Relaxed point defects in Pr2Ti3O8Cl2 (Pbcn)

Each is one defect in a periodic cell, named by the atoms that it adds and removes. Nearby atoms may have rearranged, and its site needn't be the most stable one. Unless it was free, the lattice is the bulk crystal's, which may come from another functional.

Cl in place of one Ti atom (Cl17O64Pr16Ti23, charge -3), loosely relaxed in r2SCAN:
120
Lattice="0 0 -10.1011 0 -11.6819 0 -14.8317 0 0" pbc="T T T"
O -1.35 -3.59 -10.088
Pr -12.432 -10.013 -9.979
Cl -8.504 -7.077 -10.014
Pr -9.855 -4.264 -10.012
Cl -13.619 -1.031 -9.974
O -1.265 -6.46 -9.896
O -6.291 -0.526 -9.792
O -6.221 -9.563 -9.737
Ti -9.81 -0.9 -9.471
Ti -12.509 -6.666 -9.432
O -3.94 -11.304 -9.234
O -3.5 -5.441 -9.223
O -11.546 -8.144 -8.892
Ti -7.415 -10.62 -8.843
O -3.286 -8.142 -8.786
Cl -14.808 -3.677 -8.817
O -10.66 -2.345 -8.845
O -4.172 -2.344 -8.836
O -11.326 -5.448 -8.455
O -10.893 -11.306 -8.448
Ti -2.326 -6.661 -8.246
Ti -5.021 -0.899 -8.212
O -8.612 -9.564 -7.946
O -8.54 -0.528 -7.892
O -13.565 -6.455 -7.781
Pr -2.401 -10.013 -7.702
Cl -6.327 -7.077 -7.669
Pr -4.974 -4.262 -7.67
Cl -1.215 -1.032 -7.711
O -13.481 -3.593 -7.592
Cl -13.674 -10.475 -7.465
Pr -9.868 -7.425 -7.488
Cl -8.533 -4.645 -7.515
Pr -12.339 -1.589 -7.399
O -6.289 -11.153 -7.265
O -1.124 -8.02 -7.294
O -6.227 -2.119 -7.198
O -1.212 -5.508 -7.062
Ti -9.816 -10.769 -6.929
Ti -12.411 -4.926 -6.882
O -3.598 -6.199 -6.722
O -3.939 -0.39 -6.701
Ti -14.794 -6.891 -6.423
O -10.7 -9.338 -6.329
O -4.152 -9.345 -6.307
O -11.417 -3.515 -6.254
O -3.249 -3.523 -6.318
Ti -7.426 -1.059 -6.319
O -11.268 -6.232 -5.899
O -10.905 -0.353 -5.897
Ti -5.001 -10.794 -5.692
Ti -2.416 -5.031 -5.663
O -8.542 -11.156 -5.367
O -13.62 -7.988 -5.382
O -8.611 -2.119 -5.419
O -13.677 -5.348 -5.348
Cl -1.114 -10.473 -5.152
Pr -5.012 -7.434 -5.166
Cl -6.359 -4.626 -5.166
Pr -2.382 -1.677 -5.2
Cl -8.507 -7.106 -4.985
Pr -12.451 -10.06 -4.915
Pr -9.769 -4.301 -4.916
Cl -13.71 -1.205 -4.945
O -6.215 -9.577 -4.679
O -1.16 -6.391 -4.664
O -1.215 -3.753 -4.653
O -6.285 -0.53 -4.736
Ti -12.441 -6.794 -4.416
Ti -9.819 -0.92 -4.384
O -3.9 -11.334 -4.195
O -3.591 -5.548 -4.186
Ti -7.416 -10.625 -3.791
O -11.535 -8.236 -3.776
O -3.299 -8.232 -3.802
Ti -0.001 -4.844 -3.79
O -10.662 -2.363 -3.758
O -4.17 -2.362 -3.824
O -10.932 -11.335 -3.386
O -11.241 -5.551 -3.396
Ti -2.4 -6.788 -3.152
Ti -5.013 -0.921 -3.198
O -8.619 -9.578 -2.902
O -13.669 -6.394 -2.917
O -13.614 -3.756 -2.928
O -8.548 -0.531 -2.846
Pr -2.38 -10.057 -2.668
Pr -5.064 -4.304 -2.662
Cl -6.327 -7.108 -2.597
Cl -1.12 -1.202 -2.637
Cl -13.718 -10.473 -2.429
Pr -9.819 -7.435 -2.415
Cl -8.474 -4.627 -2.417
Pr -12.449 -1.68 -2.381
O -6.292 -11.155 -2.215
O -1.212 -7.986 -2.197
O -1.151 -5.346 -2.23
O -6.221 -2.119 -2.163
Ti -9.832 -10.795 -1.889
Ti -12.414 -5.033 -1.915
O -3.566 -6.229 -1.683
O -3.928 -0.351 -1.685
O -10.68 -9.346 -1.273
O -4.13 -9.337 -1.252
O -11.581 -3.524 -1.261
O -3.425 -3.511 -1.328
Ti -7.407 -1.059 -1.264
Ti -0.044 -6.89 -1.149
O -11.234 -6.201 -0.857
O -10.893 -0.392 -0.881
Ti -5.015 -10.768 -0.653
Ti -2.408 -4.903 -0.69
O -13.62 -5.509 -0.518
O -8.605 -2.12 -0.384
O -8.544 -11.154 -0.317
O -13.708 -8.021 -0.282
Pr -2.489 -1.598 -0.183
Cl -1.157 -10.472 -0.117
Pr -4.959 -7.42 -0.095
Cl -6.3 -4.646 -0.063

Cl in place of one Ti atom (Cl17O64Pr16Ti23, charge -5), loosely relaxed in r2SCAN:
120
Lattice="0 0 -10.1011 0 -11.6819 0 -14.8317 0 0" pbc="T T T"
Pr -12.425 -10.039 -9.961
Cl -8.509 -7.094 -10.009
Pr -9.852 -4.291 -10.008
Cl -13.696 -1.159 -9.977
O -1.233 -6.424 -9.928
O -6.3 -0.512 -9.775
O -6.252 -9.551 -9.721
Ti -9.822 -0.916 -9.455
Ti -12.522 -6.688 -9.423
O -3.972 -11.209 -9.189
O -3.637 -5.619 -9.2
O -11.529 -8.17 -8.905
Ti -7.426 -10.618 -8.825
O -3.245 -8.163 -8.8
O -10.667 -2.363 -8.843
O -4.16 -2.262 -8.831
Cl -1.6 -3.707 -8.681
O -11.355 -5.451 -8.486
O -10.897 -11.321 -8.445
Ti -2.359 -6.63 -8.3
Ti -5.005 -0.86 -8.21
O -8.628 -9.573 -7.931
O -8.547 -0.538 -7.88
O -13.563 -6.542 -7.795
O -13.534 -3.625 -7.787
Pr -2.408 -10.008 -7.673
Cl -6.312 -7.076 -7.654
Pr -4.867 -4.244 -7.702
Cl -1.125 -0.94 -7.635
Cl -13.625 -10.472 -7.455
Pr -9.895 -7.423 -7.479
Cl -8.556 -4.666 -7.496
Pr -12.417 -1.684 -7.417
O -1.093 -8.09 -7.307
O -6.305 -11.138 -7.233
O -6.217 -2.105 -7.193
O -1.178 -5.608 -6.995
Ti -12.574 -4.849 -7
Ti -9.829 -10.798 -6.921
O -3.572 -6.206 -6.681
O -3.928 -0.373 -6.67
Ti -14.809 -6.981 -6.418
O -10.704 -9.359 -6.324
O -4.169 -9.334 -6.286
O -11.486 -3.515 -6.266
Ti -7.41 -1.067 -6.304
O -3.279 -3.546 -6.181
O -11.25 -6.244 -5.915
O -10.909 -0.383 -5.898
Ti -5.01 -10.785 -5.67
Ti -2.386 -5.077 -5.613
O -8.55 -11.165 -5.35
O -13.594 -8.028 -5.353
O -13.672 -5.374 -5.377
O -8.611 -2.129 -5.415
Pr -2.382 -1.687 -5.19
Cl -1.098 -10.387 -5.126
Pr -5.008 -7.406 -5.148
Cl -6.284 -4.608 -5.148
Cl -8.469 -7.116 -4.981
Pr -9.844 -4.322 -4.957
Pr -12.442 -10.076 -4.9
Cl -13.708 -1.204 -4.934
O -1.147 -6.436 -4.65
O -6.282 -0.538 -4.716
O -6.224 -9.575 -4.649
O -1.177 -3.77 -4.637
Ti -12.378 -6.802 -4.479
Ti -9.824 -0.94 -4.392
O -3.916 -11.323 -4.169
O -3.565 -5.559 -4.151
Ti -7.416 -10.644 -3.777
O -11.481 -8.252 -3.804
O -3.331 -8.227 -3.767
Ti -14.775 -4.879 -3.822
O -10.675 -2.376 -3.76
O -4.104 -2.348 -3.715
O -10.922 -11.349 -3.382
O -11.211 -5.576 -3.404
Ti -2.404 -6.791 -3.094
Ti -4.99 -0.907 -3.138
O -13.536 -3.792 -2.991
O -8.615 -9.593 -2.884
O -13.605 -6.421 -2.922
O -8.55 -0.547 -2.832
Cl -1.151 -0.977 -2.737
Pr -2.412 -10.046 -2.646
Cl -6.303 -7.067 -2.575
Pr -4.966 -4.298 -2.556
Cl -13.661 -10.495 -2.397
Pr -9.811 -7.444 -2.417
Cl -8.493 -4.624 -2.445
Pr -12.46 -1.731 -2.369
O -1.049 -5.49 -2.293
O -6.294 -11.159 -2.199
O -1.2 -8.052 -2.171
O -6.219 -2.115 -2.14
Ti -9.836 -10.813 -1.882
Ti -12.407 -5.077 -1.911
O -3.469 -6.147 -1.665
O -3.927 -0.342 -1.628
O -10.684 -9.364 -1.272
O -11.567 -3.551 -1.259
O -4.15 -9.317 -1.235
Ti -0.036 -6.929 -1.176
Ti -7.407 -1.061 -1.246
O -3.498 -3.507 -1.073
O -1.001 -3.314 -1.129
O -11.216 -6.225 -0.877
O -10.917 -0.405 -0.867
Ti -2.059 -4.661 -0.74
Ti -5.02 -10.746 -0.614
O -13.608 -5.509 -0.497
O -8.609 -2.124 -0.373
O -8.559 -11.163 -0.305
O -13.68 -8.049 -0.302
Pr -2.318 -1.645 -0.215
Cl -1.137 -10.466 -0.09
Pr -4.922 -7.368 -0.089
Cl -6.376 -4.611 -0.03

Cl in place of one Ti atom (Cl17O64Pr16Ti23, charge -2, atomic moments summing to 0.9 μB), loosely relaxed in r2SCAN:
120
Lattice="0 0 -10.1011 0 -11.6819 0 -14.8317 0 0" pbc="T T T"
O -1.246 -3.579 -10.052
Pr -12.435 -10.038 -9.98
Cl -8.498 -7.07 -10.025
Pr -9.84 -4.258 -10.017
Cl -13.662 -1.15 -9.961
O -1.255 -6.446 -9.885
O -6.289 -0.523 -9.791
O -6.22 -9.561 -9.735
Ti -12.496 -6.684 -9.453
Ti -9.811 -0.901 -9.472
O -3.93 -11.308 -9.24
O -3.482 -5.43 -9.215
O -11.547 -8.16 -8.898
Ti -7.415 -10.623 -8.842
O -3.292 -8.145 -8.791
O -10.657 -2.348 -8.843
O -4.155 -2.338 -8.837
Cl -0.132 -3.824 -8.696
O -11.319 -5.463 -8.462
O -10.903 -11.318 -8.441
Ti -2.337 -6.684 -8.229
Ti -5.017 -0.896 -8.213
O -8.616 -9.566 -7.95
O -8.542 -0.526 -7.892
O -13.575 -6.453 -7.791
O -13.502 -3.607 -7.762
Pr -2.406 -10.023 -7.701
Cl -6.328 -7.067 -7.66
Pr -4.987 -4.25 -7.668
Cl -1.204 -1.05 -7.71
Cl -13.679 -10.485 -7.47
Pr -9.848 -7.436 -7.502
Cl -8.538 -4.638 -7.509
Pr -12.332 -1.571 -7.412
O -6.288 -11.154 -7.265
O -1.138 -8.017 -7.284
O -6.221 -2.116 -7.2
O -1.213 -5.5 -7.055
Ti -9.815 -10.769 -6.925
Ti -12.401 -4.985 -6.905
O -3.593 -6.199 -6.716
O -3.931 -0.38 -6.703
Ti -14.793 -6.898 -6.415
O -10.7 -9.336 -6.329
O -4.153 -9.338 -6.306
O -11.492 -3.525 -6.29
O -3.249 -3.517 -6.315
Ti -7.425 -1.059 -6.32
O -11.284 -6.224 -5.922
O -10.91 -0.348 -5.896
Ti -5.003 -10.787 -5.692
Ti -2.425 -5.019 -5.656
O -8.543 -11.156 -5.367
O -13.625 -7.986 -5.385
O -13.684 -5.338 -5.369
O -8.619 -2.116 -5.426
Cl -1.112 -10.474 -5.154
Pr -5.017 -7.431 -5.157
Pr -2.383 -1.659 -5.183
Cl -6.34 -4.616 -5.148
Cl -8.52 -7.084 -4.986
Cl -13.718 -1.217 -4.968
Pr -12.452 -10.066 -4.913
Pr -9.796 -4.279 -4.932
O -6.216 -9.572 -4.677
O -1.154 -6.394 -4.666
O -1.213 -3.749 -4.657
O -6.284 -0.527 -4.735
Ti -12.453 -6.79 -4.401
Ti -9.817 -0.913 -4.384
O -3.9 -11.328 -4.195
O -3.575 -5.54 -4.17
Ti -7.417 -10.622 -3.79
O -11.543 -8.227 -3.78
O -3.289 -8.226 -3.796
Ti 0.001 -4.828 -3.791
O -10.677 -2.358 -3.777
O -4.155 -2.355 -3.804
O -10.932 -11.335 -3.384
O -11.258 -5.542 -3.407
Ti -2.372 -6.793 -3.17
Ti -5.012 -0.909 -3.196
O -8.622 -9.575 -2.901
O -13.673 -6.391 -2.911
O -13.613 -3.75 -2.93
O -8.549 -0.53 -2.845
Pr -2.377 -10.063 -2.66
Cl -6.308 -7.079 -2.599
Pr -5.033 -4.276 -2.647
Cl -1.121 -1.208 -2.634
Cl -13.71 -10.494 -2.424
Pr -9.815 -7.434 -2.42
Cl -8.489 -4.621 -2.436
Pr -12.454 -1.664 -2.392
O -6.29 -11.154 -2.214
O -1.204 -7.981 -2.188
O -1.142 -5.34 -2.227
O -6.21 -2.114 -2.156
Ti -9.835 -10.79 -1.885
Ti -12.415 -5.016 -1.908
O -3.538 -6.212 -1.658
O -3.921 -0.343 -1.683
O -10.686 -9.343 -1.273
O -4.135 -9.329 -1.251
O -11.573 -3.519 -1.267
O -3.347 -3.513 -1.287
Ti -7.406 -1.058 -1.264
Ti -0.033 -6.881 -1.154
O -11.244 -6.204 -0.864
O -10.914 -0.38 -0.869
Ti -5.017 -10.764 -0.655
Ti -2.412 -4.961 -0.684
O -13.624 -5.478 -0.501
O -8.608 -2.119 -0.387
O -8.548 -11.158 -0.317
O -13.695 -8.013 -0.299
Pr -2.479 -1.558 -0.183
Cl -1.14 -10.473 -0.103
Pr -4.985 -7.426 -0.088
Cl -6.288 -4.637 -0.069

Cl in place of one Ti atom (Cl17O64Pr16Ti23, charge -4, atomic moments summing to 0.8 μB), loosely relaxed in r2SCAN:
120
Lattice="0 0 -10.1011 0 -11.6819 0 -14.8317 0 0" pbc="T T T"
Pr -12.423 -10.042 -9.965
Cl -8.518 -7.082 -10.009
Pr -9.863 -4.28 -10.003
Cl -13.68 -1.135 -9.964
O -1.251 -6.482 -9.929
O -6.288 -0.523 -9.777
O -6.23 -9.558 -9.719
Ti -9.816 -0.911 -9.454
Ti -12.514 -6.678 -9.425
O -3.946 -11.262 -9.206
O -3.53 -5.524 -9.218
O -11.543 -8.164 -8.899
Ti -7.419 -10.619 -8.823
O -3.275 -8.159 -8.778
Cl -1.3 -3.704 -8.841
O -10.663 -2.356 -8.841
O -4.141 -2.307 -8.82
O -11.356 -5.451 -8.477
O -10.892 -11.314 -8.443
Ti -2.338 -6.663 -8.262
Ti -5.003 -0.887 -8.21
O -8.616 -9.571 -7.929
O -8.54 -0.535 -7.879
O -13.575 -6.521 -7.789
O -13.517 -3.608 -7.77
Pr -2.408 -10.013 -7.671
Cl -6.31 -7.067 -7.667
Pr -4.93 -4.261 -7.685
Cl -1.137 -0.953 -7.647
Cl -13.639 -10.46 -7.459
Pr -9.897 -7.422 -7.476
Cl -8.548 -4.658 -7.501
Pr -12.403 -1.665 -7.407
O -1.115 -8.06 -7.295
O -6.292 -11.152 -7.241
O -6.215 -2.118 -7.194
O -1.197 -5.564 -7.02
Ti -12.561 -4.833 -6.986
Ti -9.824 -10.791 -6.919
O -3.587 -6.211 -6.699
O -3.927 -0.384 -6.681
Ti -14.793 -6.948 -6.418
O -10.702 -9.353 -6.319
O -4.163 -9.342 -6.286
O -11.47 -3.507 -6.257
O -3.244 -3.54 -6.28
Ti -7.414 -1.07 -6.304
O -11.261 -6.242 -5.904
O -10.906 -0.372 -5.893
Ti -5.008 -10.794 -5.675
Ti -2.403 -5.062 -5.635
O -8.542 -11.166 -5.351
O -13.612 -8.009 -5.36
O -13.689 -5.358 -5.371
O -8.61 -2.128 -5.413
Pr -5.021 -7.424 -5.154
Pr -2.385 -1.684 -5.192
Cl -1.102 -10.421 -5.128
Cl -6.305 -4.613 -5.14
Cl -8.479 -7.113 -4.975
Pr -12.446 -10.072 -4.898
Pr -9.836 -4.315 -4.947
Cl -13.71 -1.203 -4.935
O -6.218 -9.581 -4.656
O -1.162 -6.421 -4.655
O -6.278 -0.541 -4.719
O -1.207 -3.767 -4.635
Ti -12.387 -6.786 -4.474
Ti -9.823 -0.935 -4.387
O -3.908 -11.334 -4.175
O -3.58 -5.555 -4.163
Ti -7.417 -10.641 -3.776
O -11.508 -8.238 -3.793
O -3.331 -8.229 -3.768
Ti -14.797 -4.866 -3.815
O -10.671 -2.37 -3.752
O -4.124 -2.363 -3.75
O -10.921 -11.343 -3.379
O -11.244 -5.559 -3.395
Ti -4.996 -0.916 -3.154
Ti -2.396 -6.792 -3.13
O -13.577 -3.773 -2.971
O -8.612 -9.587 -2.884
O -13.653 -6.401 -2.908
O -8.544 -0.541 -2.831
Pr -2.398 -10.058 -2.655
Cl -1.159 -1.075 -2.695
Cl -6.295 -7.072 -2.575
Pr -4.988 -4.297 -2.591
Cl -13.686 -10.502 -2.4
Pr -9.824 -7.442 -2.412
Cl -8.498 -4.633 -2.431
Pr -12.46 -1.705 -2.373
O -1.122 -5.417 -2.274
O -6.285 -11.162 -2.2
O -1.2 -8.024 -2.201
O -6.213 -2.122 -2.141
Ti -9.832 -10.808 -1.879
Ti -12.43 -5.053 -1.9
O -3.48 -6.156 -1.65
O -3.923 -0.352 -1.643
O -10.682 -9.359 -1.269
O -11.584 -3.54 -1.255
O -4.136 -9.324 -1.233
Ti -0.014 -6.924 -1.189
Ti -7.404 -1.064 -1.246
O -3.44 -3.522 -1.131
O -11.24 -6.217 -0.87
O -0.92 -3.38 -0.921
O -10.909 -0.399 -0.866
Ti -2.206 -4.822 -0.683
Ti -5.016 -10.756 -0.622
O -13.629 -5.504 -0.485
O -8.605 -2.126 -0.372
O -8.547 -11.163 -0.304
O -13.686 -8.046 -0.315
Pr -2.376 -1.612 -0.189
Cl -1.144 -10.465 -0.094
Pr -4.92 -7.382 -0.084
Cl -6.328 -4.632 -0.049

Pr in place of one O atom (Cl16O63Pr17Ti24, charge +1), relaxed in r2SCAN:
120
Lattice="0 0 -10.1011 0 -11.6819 0 -14.8317 0 0" pbc="T T T"
Pr -12.266 -10.197 -10.097
Cl -1.008 -10.22 -10.051
Pr -9.724 -4.216 -10.065
Cl -8.558 -7.099 -10.048
Cl -13.713 -1.213 -10.029
O -6.262 -0.52 -9.778
O -6.199 -9.571 -9.719
Ti -12.226 -6.593 -9.727
O -1.218 -3.802 -9.731
O -0.962 -6.55 -9.627
Ti -9.785 -0.916 -9.461
O -3.873 -11.335 -9.241
O -3.508 -5.466 -9.182
O -10.648 -2.366 -8.87
Ti -7.404 -10.623 -8.837
O -11.824 -8.164 -8.771
Ti -14.745 -4.963 -8.808
O -4.142 -2.346 -8.821
O -3.341 -8.149 -8.748
O -10.899 -11.343 -8.469
O -11.286 -5.497 -8.526
Pr -14.299 -8.199 -8.419
Ti -5.004 -0.901 -8.224
Ti -2.537 -6.678 -8.075
O -8.641 -9.583 -7.973
O -13.597 -3.825 -7.945
O -8.536 -0.537 -7.905
Cl -6.343 -7.055 -7.658
Pr -5.071 -4.221 -7.659
Cl -1.134 -1.203 -7.664
Pr -2.563 -10.086 -7.638
Cl -13.618 -10.703 -7.483
Pr -9.862 -7.495 -7.521
Cl -8.531 -4.642 -7.537
Pr -12.409 -1.726 -7.475
O -6.289 -11.149 -7.254
O -1.254 -5.291 -7.154
O -6.208 -2.104 -7.206
O -1.32 -7.918 -7.054
Ti -12.417 -5.009 -6.976
Ti -9.818 -10.812 -6.933
O -3.915 -0.32 -6.7
O -3.641 -6.144 -6.634
O -10.702 -9.367 -6.337
O -4.215 -9.3 -6.258
O -11.545 -3.556 -6.336
O -3.355 -3.43 -6.252
Ti -7.409 -1.05 -6.317
Ti -0.151 -6.72 -6.021
O -11.347 -6.295 -6.016
O -10.929 -0.387 -5.936
Ti -5.04 -10.778 -5.663
O -13.634 -7.946 -5.653
Ti -2.481 -4.86 -5.633
O -8.545 -11.165 -5.384
O -13.746 -5.309 -5.371
O -8.61 -2.111 -5.44
Cl -1.102 -10.432 -5.151
Pr -2.39 -1.554 -5.152
Pr -5.116 -7.417 -5.119
Cl -8.515 -7.073 -5.058
Cl -6.378 -4.589 -5.12
Pr -9.769 -4.229 -5
Cl -13.719 -1.203 -4.983
Pr -12.425 -10.078 -4.932
O -6.238 -9.563 -4.655
O -6.273 -0.522 -4.728
O -1.26 -6.225 -4.564
O -1.238 -3.643 -4.649
Ti -12.407 -6.713 -4.455
Ti -9.825 -0.908 -4.427
O -3.891 -11.298 -4.174
O -3.638 -5.457 -4.127
Ti -7.4 -10.659 -3.796
O -11.596 -8.176 -3.801
O -10.687 -2.347 -3.826
O -3.341 -8.152 -3.742
Ti -0.054 -4.693 -3.728
O -4.113 -2.329 -3.744
O -11.334 -5.445 -3.557
O -10.914 -11.312 -3.408
Ti -2.545 -6.684 -3.082
Ti -4.969 -0.886 -3.146
O -8.604 -9.575 -2.941
O -13.723 -6.323 -2.925
O -13.63 -3.658 -2.936
O -8.535 -0.527 -2.849
Pr -2.392 -10.021 -2.636
Cl -6.382 -7.078 -2.576
Pr -5.072 -4.22 -2.613
Cl -1.107 -1.131 -2.58
Pr -9.729 -7.453 -2.521
Cl -8.491 -4.616 -2.503
Cl -13.718 -10.465 -2.438
Pr -12.433 -1.59 -2.443
O -6.263 -11.149 -2.199
O -1.217 -7.91 -2.172
O -1.148 -5.275 -2.127
O -6.195 -2.097 -2.146
Ti -9.76 -10.793 -1.921
Ti -12.389 -4.873 -1.936
O -3.581 -6.18 -1.592
O -3.868 -0.341 -1.646
Ti -14.806 -6.833 -1.392
O -10.613 -9.32 -1.292
O -11.526 -3.438 -1.301
Ti -7.384 -1.037 -1.262
O -4.113 -9.324 -1.219
O -3.309 -3.479 -1.226
O -11.123 -6.07 -1.079
O -10.895 -0.351 -0.894
Ti -4.987 -10.777 -0.642
O -13.549 -7.92 -0.552
Ti -2.402 -4.863 -0.577
O -13.639 -5.266 -0.444
O -8.587 -2.11 -0.394
O -8.525 -11.157 -0.331
Pr -5.044 -7.438 -0.08
Cl -6.346 -4.63 -0.067
Pr -2.367 -1.644 -0.088

Pr in place of one O atom (Cl16O63Pr17Ti24, charge +3), loosely relaxed in r2SCAN:
120
Lattice="0 0 -10.1011 0 -11.6819 0 -14.8317 0 0" pbc="T T T"
Pr -12.211 -10.233 -10.095
Cl -1.015 -10.247 -10.061
Cl -8.573 -7.095 -10.023
Pr -9.696 -4.218 -10.042
Cl -13.695 -1.213 -10.02
O -1.217 -3.756 -9.753
O -6.264 -0.52 -9.782
O -6.199 -9.571 -9.719
Ti -12.254 -6.569 -9.725
O -1.001 -6.485 -9.666
Ti -9.766 -0.933 -9.453
O -3.876 -11.346 -9.255
O -3.5 -5.435 -9.191
O -10.638 -2.382 -8.867
Ti -7.408 -10.619 -8.835
O -3.307 -8.135 -8.769
Ti -0.011 -4.812 -8.811
O -4.153 -2.351 -8.834
O -11.9 -8.147 -8.75
O -10.903 -11.369 -8.455
Pr -14.357 -8.348 -8.478
O -11.352 -5.488 -8.499
Ti -5.02 -0.912 -8.234
Ti -2.509 -6.669 -8.138
O -8.655 -9.583 -7.974
O -13.601 -3.819 -7.931
O -8.536 -0.539 -7.903
Cl -6.314 -7.038 -7.669
Pr -5.094 -4.217 -7.679
Cl -1.152 -1.199 -7.684
Pr -2.607 -10.121 -7.648
Cl -13.619 -10.733 -7.462
Pr -9.887 -7.506 -7.5
Cl -8.548 -4.669 -7.523
Pr -12.38 -1.688 -7.476
O -6.295 -11.152 -7.257
O -1.128 -5.293 -7.188
O -6.214 -2.11 -7.21
O -1.245 -7.88 -7.104
Ti -9.812 -10.812 -6.922
Ti -12.39 -4.953 -6.914
O -3.925 -0.323 -6.71
O -3.568 -6.145 -6.646
O -10.718 -9.373 -6.335
O -4.224 -9.302 -6.275
O -11.517 -3.531 -6.315
O -3.34 -3.437 -6.277
Ti -7.411 -1.053 -6.32
Ti -0.149 -6.7 -6.016
O -11.343 -6.258 -5.972
O -10.931 -0.382 -5.922
Ti -5.054 -10.782 -5.67
O -13.635 -7.914 -5.635
Ti -2.517 -4.851 -5.622
O -8.546 -11.167 -5.385
O -13.745 -5.286 -5.383
O -8.607 -2.115 -5.434
Cl -1.106 -10.414 -5.173
Pr -2.383 -1.539 -5.157
Pr -5.134 -7.431 -5.142
Cl -8.518 -7.086 -5.056
Cl -6.368 -4.605 -5.13
Pr -9.717 -4.226 -4.968
Cl -13.723 -1.218 -4.979
Pr -12.411 -10.103 -4.908
O -6.236 -9.561 -4.659
O -6.275 -0.52 -4.732
O -1.22 -6.28 -4.576
O -1.243 -3.673 -4.644
Ti -12.414 -6.732 -4.439
Ti -9.82 -0.915 -4.42
O -3.889 -11.301 -4.191
O -3.591 -5.428 -4.13
Ti -7.396 -10.661 -3.8
O -11.59 -8.169 -3.793
O -3.35 -8.148 -3.753
O -10.681 -2.354 -3.816
O -4.115 -2.331 -3.766
Ti -0.053 -4.69 -3.717
O -11.338 -5.432 -3.509
O -10.913 -11.321 -3.397
Ti -4.971 -0.889 -3.164
Ti -2.547 -6.709 -3.085
O -8.6 -9.579 -2.94
O -13.727 -6.306 -2.908
O -13.635 -3.66 -2.891
O -8.53 -0.529 -2.848
Pr -2.409 -10.046 -2.656
Cl -6.373 -7.08 -2.586
Pr -5.105 -4.206 -2.625
Cl -1.1 -1.128 -2.587
Pr -9.694 -7.476 -2.503
Cl -8.485 -4.637 -2.482
Cl -13.708 -10.454 -2.415
Pr -12.42 -1.566 -2.437
O -6.263 -11.15 -2.204
O -1.229 -7.906 -2.162
O -6.19 -2.098 -2.153
O -1.147 -5.263 -2.137
Ti -12.373 -4.851 -1.981
Ti -9.74 -10.803 -1.918
O -3.866 -0.329 -1.666
O -3.575 -6.18 -1.598
Ti -0.016 -6.816 -1.378
O -10.595 -9.328 -1.28
O -11.496 -3.463 -1.321
Ti -7.379 -1.043 -1.261
O -4.113 -9.323 -1.225
O -3.322 -3.48 -1.242
O -11.163 -6.133 -1.031
O -10.88 -0.359 -0.888
Ti -4.998 -10.773 -0.658
Ti -2.442 -4.872 -0.611
O -13.595 -7.897 -0.517
O -8.579 -2.122 -0.389
O -8.52 -11.165 -0.329
O -13.599 -5.296 -0.35
Pr -5.071 -7.453 -0.091
Cl -6.349 -4.639 -0.074
Pr -2.407 -1.603 -0.113
